Relaxed crystal structures

CaGa2I4 (Cmmm), relaxed in r2SCAN+rVV10:
{"group": "Cmmm", "cell": {"a": 9.11, "b": 12.868, "c": 4.535}, "sites": [["Ca", "2a", 0, 0, 0], ["Ga", "4f", 0.25, 0.25, 0.5], ["I", "4h", 0.2405, 0, 0.5], ["I", "4i", 0, 0.2442, 0]]}

SrGa2I4 (Cmmm), relaxed in r2SCAN+rVV10:
{"group": "Cmmm", "cell": {"a": 9.027, "b": 13.007, "c": 4.684}, "sites": [["Sr", "2a", 0, 0, 0], ["Ga", "4f", 0.25, 0.25, 0.5], ["I", "4h", 0.2537, 0, 0.5], ["I", "4i", 0, 0.2517, 0]]}

SrGa2I4 (I4/mmm), relaxed in r2SCAN+rVV10:
{"group": "I4/mmm", "cell": {"a": 6.512, "c": 13.013}, "sites": [["Sr", "2a", 0, 0, 0], ["Ga", "4d", 0, 0.5, 0.25], ["I", "4c", 0, 0.5, 0], ["I", "4e", 0, 0, 0.2507]]}

BaGa2I4 (I4/mmm), relaxed in r2SCAN+rVV10:
{"group": "I4/mmm", "cell": {"a": 6.694, "c": 13.127}, "sites": [["Ba", "2a", 0, 0, 0], ["Ga", "4d", 0, 0.5, 0.25], ["I", "4c", 0, 0.5, 0], ["I", "4e", 0, 0, 0.2604]]}

Ga2SnI4 (C2/m), relaxed in r2SCAN+rVV10:
{"group": "C2/m", "cell": {"a": 15.168, "b": 4.521, "c": 7.807, "beta": 100.55}, "sites": [["Sn", "2a", 0, 0, 0], ["Ga", "4i", 0.2569, 0, 0.74], ["I", "4i", 0.1226, 0, 0.3737], ["I", "4i", 0.3816, 0, 0.133]]}

Ga2SnBr4 (C2/m), relaxed in r2SCAN+rVV10:
{"group": "C2/m", "cell": {"a": 16.071, "b": 4.195, "c": 6.255, "beta": 102.2}, "sites": [["Sn", "2a", 0, 0, 0], ["Ga", "4i", 0.2387, 0, 0.8086], ["Br", "4i", 0.1603, 0, 0.3458], ["Br", "4i", 0.4192, 0, 0.2212]]}

CaGa2I4 (C2/m), relaxed in r2SCAN+rVV10:
{"group": "C2/m", "cell": {"a": 17.276, "b": 4.377, "c": 6.768, "beta": 102.22}, "sites": [["Ca", "2a", 0, 0, 0], ["Ga", "4i", 0.2774, 0, 0.8931], ["I", "4i", 0.1557, 0, 0.3285], ["I", "4i", 0.4226, 0, 0.2216]]}

Ga2SnI4 (C2/m), relaxed in r2SCAN+rVV10:
{"group": "C2/m", "cell": {"a": 17.208, "b": 4.374, "c": 6.813, "beta": 101.95}, "sites": [["Sn", "2a", 0, 0, 0], ["Ga", "4i", 0.2764, 0, 0.8941], ["I", "4i", 0.1578, 0, 0.3315], ["I", "4i", 0.4198, 0, 0.2289]]}

SrGa2I4 (C2/m), relaxed in r2SCAN+rVV10:
{"group": "C2/m", "cell": {"a": 17.858, "b": 4.486, "c": 6.75, "beta": 102.16}, "sites": [["Sr", "2a", 0, 0, 0], ["Ga", "4i", 0.2765, 0, 0.8928], ["I", "4i", 0.1611, 0, 0.3302], ["I", "4i", 0.4167, 0, 0.2274]]}

SrGa2I4 (Cmcm), relaxed in r2SCAN+rVV10:
{"group": "Cmcm", "cell": {"a": 10.616, "b": 7.955, "c": 11.982}, "sites": [["Sr", "4c", 0, 0.0424, 0.25], ["Ga", "8e", 0.2922, 0, 0], ["I", "8f", 0, 0.2398, 0.5335], ["I", "8g", 0.201, 0.3682, 0.25]]}
